Relaxed structures from a DFT study of Sc on Ti's site at the coherent twin boundary through the cations on (111) in TiN (Fm-3m)

They can include metastable forms and reference structures, such as a clean host or a free molecule. Learned potentials proposed many of the starting structures, and made any amorphous part.

A guest at one site (N126ScTi125), relaxed in r2SCAN:
252
Lattice="8.9782 0 0 -4.4891 7.7754 0 0 0 34.3876" pbc="T T T"
Sc 1.496 0.864 1.145
Ti 5.985 3.456 1.147
Ti 4.508 0.864 1.154
Ti 7.463 0.864 1.154
Ti -0.01 3.472 1.154
Ti 3.003 3.472 1.154
Ti -1.487 6.031 1.154
Ti 1.496 6.048 1.152
Ti 4.48 6.031 1.154
N -0.028 1.744 2.395
N 3.021 1.744 2.395
N 5.985 1.731 2.376
N -1.499 4.318 2.376
N 1.496 4.322 2.372
N 4.492 4.318 2.376
N -2.993 6.879 2.395
N 0.002 6.91 2.372
N 2.991 6.91 2.372
Ti 1.496 2.6 3.603
Ti 4.498 2.597 3.592
Ti 7.473 2.597 3.592
Ti 0.004 5.186 3.587
Ti 2.988 5.186 3.587
Ti 5.985 5.173 3.592
Ti -1.489 7.771 3.603
Ti 1.496 7.77 3.587
Ti 4.482 7.771 3.603
N 1.496 0.864 4.831
N 4.491 0.866 4.829
N 7.48 0.866 4.829
N -0.003 3.457 4.829
N 2.996 3.457 4.829
N 5.985 3.456 4.845
N -1.497 6.045 4.829
N 1.496 6.048 4.829
N 4.49 6.045 4.829
Ti 0.002 1.726 6.05
Ti 2.99 1.726 6.05
Ti 1.496 4.32 6.048
Ti -2.993 6.914 6.05
Ti 0 6.911 6.048
Ti 2.992 6.911 6.048
Ti 5.985 1.726 6.05
Ti -1.495 4.321 6.05
Ti 4.487 4.321 6.05
N 2.994 0 7.238
N 8.977 0 7.238
N -1.496 2.592 7.237
N 1.496 2.593 7.238
N 4.489 2.592 7.237
N -2.993 5.184 7.237
N 0.001 5.184 7.239
N 2.992 5.184 7.239
N 1.496 7.774 7.239
Ti 1.496 0.864 8.531
Ti 4.489 0.864 8.531
Ti 7.482 0.864 8.531
Ti 0 3.456 8.531
Ti 2.993 3.456 8.531
Ti 5.985 3.456 8.532
Ti -1.497 6.047 8.531
Ti 1.496 6.048 8.531
Ti 4.489 6.047 8.531
N 0 0 9.825
N 2.993 0 9.825
N 5.985 0 9.825
N -1.496 2.592 9.825
N 1.496 2.592 9.825
N 4.489 2.592 9.825
N -2.993 5.184 9.825
N 0 5.184 9.825
N 2.993 5.184 9.825
Ti 0 1.728 11.013
Ti 2.992 1.728 11.013
Ti 5.985 1.727 11.012
Ti -1.496 4.32 11.012
Ti 1.496 4.32 11.013
Ti 4.489 4.32 11.012
Ti -2.993 6.912 11.013
Ti 0 6.911 11.013
Ti 2.992 6.911 11.013
N 1.496 0.864 12.232
N 4.489 0.864 12.232
N 7.482 0.864 12.232
N 0 3.456 12.232
N 2.993 3.456 12.232
N 5.985 3.456 12.231
N -1.497 6.047 12.232
N 1.496 6.048 12.232
N 4.489 6.047 12.232
Ti 0 0 13.469
Ti 2.993 0 13.469
Ti 5.985 0 13.469
Ti -1.496 2.592 13.47
Ti 1.496 2.592 13.469
Ti 4.489 2.592 13.47
Ti -2.993 5.183 13.47
Ti 0 5.184 13.469
Ti 2.992 5.184 13.469
N 0 1.728 14.683
N 2.993 1.728 14.683
N 5.985 1.728 14.683
N -1.496 4.32 14.683
N 1.496 4.32 14.683
N 4.489 4.32 14.683
N -2.993 6.911 14.683
N 0 6.911 14.683
N 2.993 6.911 14.683
Ti 1.496 0.864 15.898
Ti 4.489 0.864 15.898
Ti 7.482 0.864 15.898
Ti 0 3.456 15.898
Ti 2.993 3.456 15.898
Ti 5.985 3.456 15.898
Ti -1.496 6.047 15.898
Ti 1.496 6.048 15.898
Ti 4.489 6.047 15.898
N 0 0 17.122
N 2.993 0 17.122
N 5.985 0 17.122
N -1.496 2.592 17.122
N 1.496 2.592 17.122
N 4.489 2.592 17.122
N -2.993 5.184 17.122
N 0 5.184 17.122
N 2.993 5.184 17.122
Ti 0 1.728 18.346
Ti 2.993 1.728 18.346
Ti 5.985 1.728 18.346
Ti -1.496 4.32 18.346
Ti 1.496 4.32 18.346
Ti 4.489 4.32 18.346
Ti -2.993 6.911 18.346
Ti 0 6.911 18.346
Ti 2.993 6.911 18.346
N 1.496 0.864 19.562
N 4.489 0.864 19.562
N 7.482 0.864 19.562
N 0 3.456 19.562
N 2.993 3.456 19.562
N 5.985 3.456 19.562
N -1.496 6.048 19.562
N 1.496 6.048 19.562
N 4.489 6.048 19.562
Ti 0 0 20.775
Ti 2.993 0 20.775
Ti 5.985 0 20.775
Ti -1.496 2.592 20.775
Ti 1.496 2.592 20.775
Ti 4.489 2.592 20.775
Ti -2.993 5.184 20.775
Ti 0 5.184 20.775
Ti 2.993 5.184 20.775
N 0 1.728 22.012
N 2.993 1.728 22.012
N 5.985 1.728 22.012
N -1.496 4.32 22.012
N 1.496 4.32 22.012
N 4.489 4.32 22.012
N -2.993 6.911 22.012
N 0 6.911 22.012
N 2.993 6.911 22.012
Ti 1.496 0.864 23.231
Ti 4.489 0.864 23.232
Ti 7.482 0.864 23.232
Ti 0 3.456 23.232
Ti 2.993 3.456 23.232
Ti 5.985 3.456 23.231
Ti -1.496 6.048 23.232
Ti 1.496 6.048 23.23
Ti 4.489 6.048 23.232
N 0 0 24.42
N 2.993 0 24.42
N 5.985 0 24.42
N -1.496 2.592 24.42
N 1.496 2.592 24.42
N 4.489 2.592 24.42
N -2.993 5.184 24.42
N 0 5.184 24.42
N 2.993 5.184 24.42
Ti 0 1.728 25.713
Ti 2.992 1.728 25.713
Ti 5.985 1.728 25.713
Ti -1.497 4.319 25.713
Ti 1.496 4.32 25.713
Ti 4.49 4.319 25.713
Ti -2.993 6.912 25.713
Ti 0.001 6.911 25.713
Ti 2.992 6.911 25.713
N 0.001 0 27.007
N 2.992 0 27.007
N 5.985 0.001 27.006
N -1.496 2.592 27.007
N 1.496 2.591 27.007
N 4.489 2.592 27.007
N -2.993 5.184 27.007
N 0 5.183 27.006
N 2.993 5.183 27.006
Ti 1.496 0.864 28.2
Ti 4.489 0.864 28.193
Ti 7.482 0.864 28.193
Ti 0 3.455 28.193
Ti 2.992 3.455 28.193
Ti 5.985 3.456 28.196
Ti -1.496 6.048 28.193
Ti 1.496 6.048 28.193
Ti 4.489 6.048 28.193
N -0.001 1.729 29.413
N 2.994 1.729 29.413
N 5.985 1.729 29.412
N -1.498 4.319 29.412
N 1.496 4.319 29.413
N 4.49 4.319 29.412
N -2.993 6.91 29.413
N 0 6.912 29.413
N 2.993 6.912 29.413
Ti 0.001 0 30.652
Ti 2.992 0 30.652
Ti 5.985 0.004 30.652
Ti -1.494 2.59 30.652
Ti 1.496 2.591 30.652
Ti 4.486 2.59 30.652
Ti -2.993 5.187 30.652
Ti -0.003 5.182 30.652
Ti 2.996 5.182 30.652
N 1.496 0.864 31.864
N 4.492 0.862 31.865
N 7.479 0.862 31.865
N 0 3.459 31.865
N 2.993 3.459 31.865
N 5.985 3.456 31.865
N -1.493 6.046 31.865
N 1.496 6.048 31.851
N 4.486 6.046 31.865
Ti -0.01 1.734 33.068
Ti 3.003 1.734 33.068
Ti 5.985 1.729 33.086
Ti -1.498 4.319 33.086
Ti 1.496 4.326 33.079
Ti 4.49 4.319 33.086
Ti -2.993 6.9 33.068
Ti 0.006 6.908 33.079
Ti 2.987 6.908 33.079
N 1.496 2.627 34.287
N 4.491 2.593 34.311
N 7.48 2.593 34.311
N 0.003 5.185 34.307
N 2.99 5.185 34.307
N 5.985 5.182 34.311
N -1.466 7.758 34.287
N 1.496 7.772 34.307
N 4.459 7.758 34.287
